Relaxed structures: amorphous Sn50Ge30Zn20 oxide

A learned potential made each cell by melting and quenching, and DFT then relaxed it at 0 K.

A cell of the glass, with its volume free (Ge11O65Sn18Zn7), relaxed in r2SCAN+rVV10:
101
Lattice="10.7934 0 0 0 10.7934 0 0 0 10.7934" pbc="T T T"
Ge 8.98 6.863 0.015
O 4.935 10.649 0.018
O 7.643 3.309 0.185
O 7.405 6.039 0.428
O 8.428 8.611 0.444
Sn 3.055 10.117 0.456
Sn 6.64 9.584 0.648
Sn 2.968 4.407 0.71
Sn 8.922 1.757 0.841
O 1.655 5.918 0.77
Ge 5.695 6.413 0.783
Zn 1.226 1.442 1.049
Zn 5.875 2.243 0.976
O 7.297 0.708 1.225
Sn 10.26 9.307 1.212
O 4.144 3.048 1.514
O 9.635 6.109 1.49
O 10.334 0.481 1.624
O 3.476 8.342 1.644
O 1.477 3.156 1.928
Sn 8.119 4.669 1.874
O 5.968 4.925 2.138
O 6.099 7.633 2.059
O 2.577 0.215 2.229
O 9.282 3.099 2.218
Sn 2.094 6.953 2.445
O 0.931 8.704 2.465
O 5.701 10.12 2.46
O 3.396 5.335 2.652
O 9.172 8.785 2.927
O 5.986 2.458 3.047
Ge 4.655 3.893 3.075
Sn 4.786 8.535 3.279
Zn 9.576 6.834 3.52
O 8.193 5.509 3.645
Ge 1.612 2.852 3.68
O 0.714 6.264 3.669
Sn 1.548 10.157 3.746
Sn 6.122 0.725 3.934
O 8.024 0.355 4.224
O 0.899 1.286 4.173
O 3.336 2.942 4.153
O 2.845 8.254 4.193
Ge 8.869 9.647 4.446
Zn 6.616 5.83 4.543
O 0.662 3.788 4.8
O 5.173 4.403 4.769
O 5.043 7.118 4.765
O 5.06 9.965 4.807
O 10.596 9.875 4.985
O 7.951 8.27 5.122
Ge 0.687 5.462 5.328
O 5.095 1.547 5.693
O 10.023 6.397 5.652
Ge 3.526 7.273 5.718
O 2.279 10.631 5.662
O 2.368 5.965 5.823
Ge 4.531 3.251 6.015
O 7.442 5.835 6.342
Sn 0.514 0.464 6.42
Sn 4.111 10.617 6.447
O 9.641 1.413 6.779
Ge 7.803 8.345 6.904
O 3.449 8.609 6.873
O 8.099 10.054 6.884
O 3.137 3.411 7.106
O 5.738 3.907 7.211
O 0.404 4.801 7.206
Ge 6.031 5.722 7.417
Sn 9.287 5.723 7.457
O 4.276 6.298 7.5
O 6.261 7.667 7.464
Zn 10.438 3.022 7.625
O 1.182 1.817 7.846
Zn 2.424 5.181 7.802
O 8.723 3.852 7.909
O 5.368 9.956 7.853
O 8.992 7.64 7.967
O 0.07 9.966 7.953
O 3.802 1.054 8.096
O 7.143 1.672 8.098
Sn 8.739 0.416 8.353
O 1.536 6.853 8.581
Sn 4.656 8.152 8.612
Ge 2.624 2.247 8.783
Sn 7.038 3.506 8.992
O 6.665 5.46 9.007
Sn 5.635 0.722 9.083
Sn 1.051 8.691 9.095
O 3.068 9.014 9.494
O 2.322 3.891 9.579
O 9.569 5.666 9.585
O 7.295 10.364 9.62
O 9.656 1.445 9.8
O 5.376 2.556 9.849
Zn 0.63 5.855 9.995
O 2.516 1.316 10.376
O 5.684 7.98 10.368
O 10.585 7.85 10.538
O 4.352 5.699 10.731
O 1.08 9.905 10.767

A cell of the glass, with its volume free (Ge11O65Sn18Zn7), relaxed in r2SCAN+rVV10:
101
Lattice="10.8113 0 0 0 10.8113 0 0 0 10.8113" pbc="T T T"
Ge 10.781 1.107 0.249
Sn 7.902 0.685 0.279
O 5.141 8.741 0.254
O 10.751 4.835 0.416
Ge 4.898 7.04 0.398
Zn 4.479 2.625 0.519
Ge 7.984 6.458 0.696
O 9.506 2.098 0.956
O 3.035 4.009 1.077
O 8.137 4.725 1.107
O 3.44 0.913 1.198
Ge 1.307 4.343 1.343
O 0.751 0.136 1.51
O 5.512 3.843 1.523
O 8.551 10.265 1.858
O 7.035 1.602 2.112
O 0.882 2.83 2.144
O 4.962 6.629 2.133
O 8.016 7.311 2.207
O 0.372 8.373 2.26
O 1.772 5.715 2.422
Sn 7.211 3.562 2.567
Sn 2.137 1.395 2.669
Sn 4.049 4.826 2.653
O 5.885 9.675 2.84
Sn 10.328 10.053 2.921
Zn 6.259 7.803 3.001
Ge 1.1 7.151 3.264
Sn 7.33 0.044 3.502
O 3.436 2.861 3.487
O 10.17 6.095 3.475
Zn 4.08 9.403 3.46
O 2.735 8.02 3.565
O 8.677 3.754 3.792
O 5.914 4.484 3.901
O 3.365 0.301 4.024
O 0.866 0.495 4.054
O 9.157 0.703 4.072
Ge 8.922 7.249 4.088
O 9.426 8.892 4.282
O 3.449 5.454 4.428
O 7.195 7.12 4.596
Sn 4.455 1.805 4.819
O 6.373 1.353 4.858
O 0.636 3.413 4.868
Sn 9.84 4.646 5.129
O 1.107 7.085 5.142
O 4.722 8.589 5.222
Sn 10.435 1.616 5.318
O 7.213 9.778 5.447
Sn 3.24 7.248 5.466
Zn 2.314 4.266 5.551
Ge 5.813 4.796 5.638
O 9.35 6.526 5.831
O 4.525 3.549 5.946
Zn 2.236 10.796 5.98
O 9.288 3 6.228
O 5.231 6.325 6.261
Sn 6.359 8.067 6.267
O 3.892 1.049 6.59
O 2.374 8.965 6.614
O 0.502 0.549 6.726
O 7.146 4.446 6.676
Sn 6.752 0.381 6.773
O 2.578 5.853 6.803
Sn 0.241 7.048 7.006
O 2.165 3.037 7.239
O 0.055 5.021 7.154
O 8.544 0.845 7.478
O 6.176 2.08 7.661
Sn 4.203 2.769 7.834
O 6.033 9.612 7.777
Sn 8.127 2.883 7.894
O 7.303 7.211 7.876
O 9.808 8.532 7.916
Ge 0.866 3.788 8.218
Zn 10.326 10.594 8.214
O 4.074 7.678 8.374
Ge 2.672 8.833 8.386
Zn 6.544 5.447 8.528
O 4.734 4.613 8.587
O 1.463 7.396 8.6
O 10.267 2.915 8.836
Sn 3.131 5.922 8.769
O 8.289 4.651 8.947
Ge 8.462 8.015 8.966
O 1.525 10.055 9.135
O 3.973 10.058 9.152
O 1.821 4.577 9.418
O 3.923 2.037 9.608
Ge 5.74 9.663 9.64
O 7.815 2.374 9.923
O 7.562 9.228 9.856
O 9.706 0.084 10.094
Sn 2.781 0.496 10.15
O 1.302 1.83 10.242
O 9.103 6.971 10.254
O 6.056 0.394 10.433
Sn 9.262 3.753 10.496
O 6.442 6.381 10.565
O 3.412 6.393 10.702

A cell of the glass, with its volume free (Ge10O63Sn18Zn7), relaxed in r2SCAN+rVV10:
98
Lattice="10.6358 0 0 0 10.6358 0 0 0 10.6358" pbc="T T T"
Ge 3.654 8.407 0.083
O 10.248 10.598 0.05
Zn 1.7 10.308 0.348
O 1.745 1.718 0.421
O 3.456 4.255 0.371
Sn 7.59 7.955 0.724
O 3.578 10.028 0.714
O 0.932 5.828 0.844
O 9.744 8.109 0.783
Zn 5.316 0.159 1.033
O 5.611 8.312 1.04
Sn 9.609 5.054 1.112
Sn 6.236 4.65 1.301
O 3.372 7.228 1.36
O 8.002 9.823 1.43
O 7.619 6.13 1.461
O 8.108 3.75 1.674
Ge 9.881 9.698 1.662
O 10.215 2.179 1.77
Sn 2.697 5.393 1.806
O 5.553 2.924 1.989
O 0.847 10.311 2.25
O 4.897 5.556 2.498
Sn 1.504 1.721 2.567
O 1.613 3.824 2.725
O 5.843 0.168 2.842
Sn 5.019 7.552 2.843
O 9.831 5.816 2.938
Sn 8.679 2.507 3.105
O 7.049 8.107 3.235
O 8.752 0.549 3.331
O 3.367 1.542 3.306
Ge 7.342 9.969 3.281
O 9.446 8.921 3.38
O 3.696 8.928 3.457
O 2.198 6.253 3.631
Sn 4.97 2.728 3.904
Sn 0.688 5.023 4.179
Sn 8.761 7.143 4.21
Zn 4.25 10.59 4.293
O 0.712 1.171 4.449
O 7.124 2.628 4.355
O 9.788 3.488 4.466
O 7.399 5.776 4.784
O 0.903 8.537 4.84
O 4.719 7.102 4.877
O 4.465 4.277 4.982
Sn 2.786 7.893 4.961
Sn 10.264 10.072 4.982
O 7.085 9.997 5.071
O 5.129 1.368 5.424
O 10.157 6.139 5.385
O 1.416 4.014 5.733
Sn 7.13 1.179 5.799
Sn 5.641 5.614 5.862
O 9.019 8.432 5.897
O 9.23 1.011 5.988
Zn 8.628 4.712 5.962
O 3.318 9.751 5.958
Sn 0.174 2.43 6.052
O 2.238 6.913 6.6
Zn 0.365 7.5 6.638
O 6.705 4.03 6.687
O 1.931 1.748 6.917
O 0.608 10.076 6.903
Ge 2.292 10.615 7.041
Zn 2.04 5.107 7.217
O 6.32 7.193 7.168
O 9.642 3.566 7.289
O 8.684 5.965 7.556
Sn 8.25 7.909 7.713
O 7.076 1.63 7.801
O 4.586 5.531 7.95
Ge 6.746 3.352 8.29
O 8.275 9.95 8.305
O 10.207 8.18 8.427
O 2.775 3.781 8.523
O 0.603 5.598 8.52
Zn 10.248 10.217 8.604
Ge 9.533 4.788 8.697
O 2.753 0.168 8.751
Ge 5.589 6.876 8.804
O 0.111 1.58 8.886
Sn 2.071 2.035 9.071
O 5.297 3.039 9.233
O 4.285 7.967 9.153
Ge 7.372 0.5 9.252
O 7.864 4.145 9.311
Ge 4.212 4.433 9.42
O 7.13 7.709 9.438
O 5.904 0.001 9.901
Sn 0.438 7.111 9.948
O 9.293 6.078 10.074
O 5.548 5.571 10.188
O 1.858 8.471 10.157
O 8.25 1.598 10.294
O 10.196 3.683 10.277
Ge 10.007 1.87 10.55

A cell of the glass, with its volume free (Ge11O65Sn18Zn7), relaxed in r2SCAN+rVV10:
101
Lattice="10.9041 0 0 0 10.9041 0 0 0 10.9041" pbc="T T T"
O 7.963 8.924 0.031
O 6.473 1.371 0.203
O 4.573 6.739 0.405
O 4.831 9.655 0.442
O 8.182 4.036 0.509
Sn 6.16 8.048 0.544
O 1.542 0.815 0.602
Ge 3.057 2.144 0.65
O 9.722 1.564 0.959
Sn 5.453 4.916 1.048
Zn 9.786 5.257 1.262
Sn 2.745 6.659 1.264
O 1.765 3.241 1.423
Sn 7.903 2.281 1.45
O 6.767 6.335 1.544
O 0.824 6.733 1.666
Sn 5.588 0.079 1.818
O 2.404 9.628 1.84
Zn 8.494 9.785 1.753
O 4.049 1.432 1.958
O 9.245 6.917 2.08
O 6.18 3.362 2.206
O 3.721 4.993 2.162
O 6.652 9.053 2.242
O 10.348 9.486 2.186
Zn 0.841 10.884 2.319
O 7.494 0.573 2.467
Ge 10.675 7.771 2.656
O 10.372 3.917 2.835
Ge 1.19 3.301 3.069
Zn 7.608 7.021 3.12
O 3.325 7.287 3.165
O 1.409 1.603 3.477
Sn 3.162 9.203 3.626
O 8.15 2.735 3.744
O 4.756 10.448 3.662
O 1.686 4.566 4.11
Sn 5.963 3.223 4.207
Sn 3.529 5.306 4.192
Ge 9.313 4.003 4.273
O 5.618 5.356 4.305
O 8.248 5.395 4.289
O 0.01 7.57 4.349
O 1.447 9.987 4.311
Zn 8.521 0.89 4.722
O 4.049 3.373 4.846
O 7.182 7.607 4.931
O 8.845 9.867 4.943
O 6.348 1.392 5.156
O 10.35 1.454 5.163
Sn 1.355 0.782 5.388
Zn 10.7 9.089 5.397
O 3.96 8.971 5.51
Sn 5.028 10.831 5.717
Sn 6.948 5.788 5.814
O 2.978 6.291 5.825
O 3.322 0.827 5.945
O 9.945 4.102 5.855
Ge 7.763 8.936 5.939
O 6.711 3.708 6.075
Ge 3.868 7.562 6.545
Zn 3.284 2.76 6.6
O 6.413 9.773 6.608
O 1.379 2.303 6.692
O 8.486 1.5 6.836
O 0.409 10.323 6.774
O 5.481 6.871 6.893
Ge 6.907 2.173 7.018
Sn 10.294 2.491 6.994
O 8.654 8.139 7.229
O 5.582 1.143 7.632
O 7.283 5.592 7.817
O 3.352 8.266 8.041
O 1.689 4.523 8.099
O 4.157 3.261 8.272
O 9.739 3.911 8.413
Ge 0.313 10.504 8.531
O 0.862 7.13 8.566
O 7.065 2.851 8.746
Ge 5.745 6.257 8.65
O 10.683 1.339 8.836
O 3.964 5.871 8.767
Sn 0.182 5.35 9.1
O 1.926 10.305 9.079
Ge 2.533 7.14 9.155
Sn 8.623 8.191 9.221
Ge 2.991 4.21 9.287
Sn 8.085 4.492 9.429
O 6.428 7.728 9.372
O 10.061 9.536 9.366
Sn 5.327 2.03 9.511
O 9.234 6.275 9.662
O 2.108 2.759 9.988
O 6.217 5.095 9.994
O 3.856 0.938 10.293
O 2.205 5.607 10.383
O 2.509 8.116 10.642
Sn 0.248 2.276 10.677
O 4.311 3.504 10.839
O 10.723 4.271 10.769
Sn 2.849 10.115 10.807

A cell of the glass, with its volume free (Ge11O66Sn18Zn8), relaxed in r2SCAN+rVV10:
103
Lattice="10.9072 0 0 0 10.9072 0 0 0 10.9072" pbc="T T T"
O 5.642 5.362 0.083
O 6.858 0.606 0.381
Sn 9.146 8.28 0.4
O 2.481 6.064 0.46
O 8.282 6.439 0.494
Zn 8.763 0.658 0.582
Sn 3.099 2.29 0.671
O 10.022 10.09 0.718
O 0.187 7.774 0.904
O 2.375 9.729 0.919
O 1.225 2.874 1.067
O 4.805 7.936 1.129
Ge 5.233 4.255 1.433
Zn 6.583 7.087 1.378
Sn 1.32 4.861 1.609
O 4.198 1.012 1.691
Ge 5.97 1.263 1.66
O 3.489 3.98 1.825
O 7.808 8.564 1.964
Sn 0.579 9.564 2.027
O 9.069 1.824 2.121
O 6.283 2.985 2.115
Zn 3.655 8.801 2.382
O 5.837 5.604 2.526
O 1.093 0.507 2.635
O 10.546 4.243 2.719
Sn -0.001 2.182 2.777
O 6.56 0.524 3.222
O 1.814 8.554 3.226
O 9.141 6.707 3.326
O 1.557 5.671 3.54
Ge 8.692 8.393 3.526
O 10.062 9.439 3.491
Zn 2.666 0.859 3.735
Zn 7.955 2.165 3.776
O 1.746 2.677 3.815
O 3.917 10.146 3.801
O 3.979 7.313 3.916
Ge 5.134 6.039 4.081
Ge 5.268 0.172 4.394
O 4.403 4.435 4.448
Sn 10.16 5.4 4.357
O 4.317 1.668 4.578
O 9.857 1.983 4.554
Sn 2.073 7.456 4.814
O 7.595 8.802 4.837
Sn 2.344 4.251 4.859
O 6.544 6.311 5.046
O 8.729 4.306 5.159
O 6.854 2.4 5.413
O 0.081 6.961 5.471
O 0.678 0.251 5.893
Sn 5.052 3.065 5.854
O 0.561 4.311 5.887
O 2.79 5.953 5.945
O 5.693 10.643 6.015
Ge 10.199 1.285 6.076
Ge 6.915 7.764 6.117
O 3.076 3.167 6.394
O 2.29 8.778 6.377
O 8.812 0.376 6.613
O 5.171 7.888 6.625
O 8.369 6.624 6.706
Zn 6.889 1.043 6.941
Sn 7.877 4.591 6.904
Zn 4.236 9.629 6.883
O 5.811 4.64 6.974
Ge 1.284 10.041 7.132
O 2.843 0.228 7.245
Zn 4.238 6.311 7.171
O 10.373 9.11 7.283
Sn 10.234 7.111 7.358
O 10.542 2.374 7.503
O 7.386 8.763 7.562
Ge 0.636 4.374 7.669
O 7.833 2.707 7.839
O 4.924 2.444 8.011
O 9.811 4.858 8.03
Sn 2.933 2.02 8.072
O 1.047 6.144 8.125
Sn 8.829 10.096 8.267
O 6.935 0.034 8.6
O 1.694 3.47 8.729
Ge 9.246 2.291 8.811
O 7.385 5.019 8.944
O 4.065 5.502 8.898
O 4.554 9.901 8.949
O 1.121 10.016 8.894
Sn 5.546 4.148 9.128
Ge 6.304 9.287 9.069
O 9.958 7.25 9.418
O 9.501 0.695 9.457
O 5.875 7.658 9.551
O 2.697 7.938 9.584
O 2.789 1.178 9.939
Sn 2.81 9.991 9.942
O 8.033 9.202 9.95
Sn 9.087 5.204 10.1
Sn 1.041 6.897 10.145
O 9.25 3.222 10.276
Sn 4.257 6.876 10.443
O 4.828 3.054 10.731
O 0.098 5.232 10.86

A cell of the glass, with its volume free (Ge11O65Sn18Zn7), relaxed in r2SCAN+rVV10:
101
Lattice="10.7417 0 0 0 10.7417 0 0 0 10.7417" pbc="T T T"
O 5.527 1.42 0.408
O 4.636 4.28 0.397
O 1.905 3.511 0.6
O 7.431 8.031 0.619
Sn 2.933 5.345 0.776
Ge 10.264 6.518 0.831
Sn 3.772 8.692 0.812
Sn 6.643 10.572 0.904
O 9.215 5.122 1.102
Zn 0.997 10.252 1.101
O 8.442 0.978 1.19
O 7.199 3.534 1.44
O 1.135 6.276 1.494
Sn 5.23 2.857 1.758
O 3.931 6.75 1.948
O 2.023 8.856 1.891
Zn 1.622 2.28 1.99
O 4.831 9.956 2.032
O 0.264 0.971 2.11
O 9.838 7.718 2.108
O 6.9 5.926 2.263
O 3.467 1.698 2.443
O 7.504 9.76 2.516
Ge 9.388 1.535 2.579
Ge 8.16 4.583 2.581
Sn 7.738 7.764 2.638
O 3.982 4.219 2.929
O 9.373 3.257 2.976
O 5.918 1.523 3.135
Sn 0.886 7.817 3.162
Ge 4.477 0.461 3.365
Sn 5.175 5.931 3.392
O 1.396 3.532 3.462
O 5.873 7.839 3.675
O 8.911 5.642 3.837
O 8.881 0.893 4.094
Ge 2.935 3.398 4.231
Zn 10.597 4.481 4.183
O 3.272 10.106 4.177
O 0.407 9.355 4.266
O 6.116 4.41 4.389
O 1.094 6.275 4.36
O 8.35 8.357 4.535
Sn 7.6 10.235 4.494
O 5.629 10.395 4.806
O 4.081 6.707 4.88
O 3.154 1.841 5.07
Sn 4.559 8.679 5.118
Zn 8.331 6.641 5.502
Sn 1.673 10.265 5.505
O 0.344 1.067 5.697
O 3.131 4.39 5.675
Sn 2.42 6.305 5.868
O 2.58 8.448 5.918
O 10.394 4.004 5.971
Ge 6.203 4.233 6.181
O 6.609 6.101 6.267
O 8.066 0.092 6.407
O 5.319 2.591 6.549
O 7.723 3.416 6.575
Ge 9.799 0.56 6.744
O 5.526 8.409 6.89
O 9.447 6.549 7.046
Sn 3.3 2.307 7.074
O 2.584 0.215 7.283
Ge 10.381 5.073 7.266
O 1.201 6.052 7.412
O 10.659 9.874 7.424
Sn 7.051 1.801 7.549
Ge 5.475 6.616 7.6
O 3.615 6.698 7.603
O 1.678 3.27 7.652
O 5.294 4.806 7.766
O 5.705 0.376 8.007
O 9.139 1.481 8.134
Zn 10.096 8.047 8.15
O 8.149 8.34 8.523
Sn 6.417 9.374 8.57
Ge 2.321 6.777 8.838
O 1.315 8.216 8.767
O 10.124 4.38 8.886
Sn 1.45 10.232 8.884
O 3.821 2.337 9.007
O 5.956 7.366 9.141
O 7.012 2.802 9.319
Zn 5.213 3.702 9.377
O 0.783 1.289 9.459
Sn 1.065 3.292 9.517
O 7.446 5.469 9.625
O 1.94 5.287 9.713
Zn 4.316 0.684 9.804
Ge 7.784 7.16 9.86
O 7.66 10.583 9.855
O 9.72 7.024 10.012
Sn 9.47 0.78 10.096
Sn 8.407 3.913 10.246
O 3.332 7.182 10.306
O 5.279 9.581 10.314
O 10.585 9.873 10.322
O 2.745 10.249 10.471
O 9.887 2.682 10.696
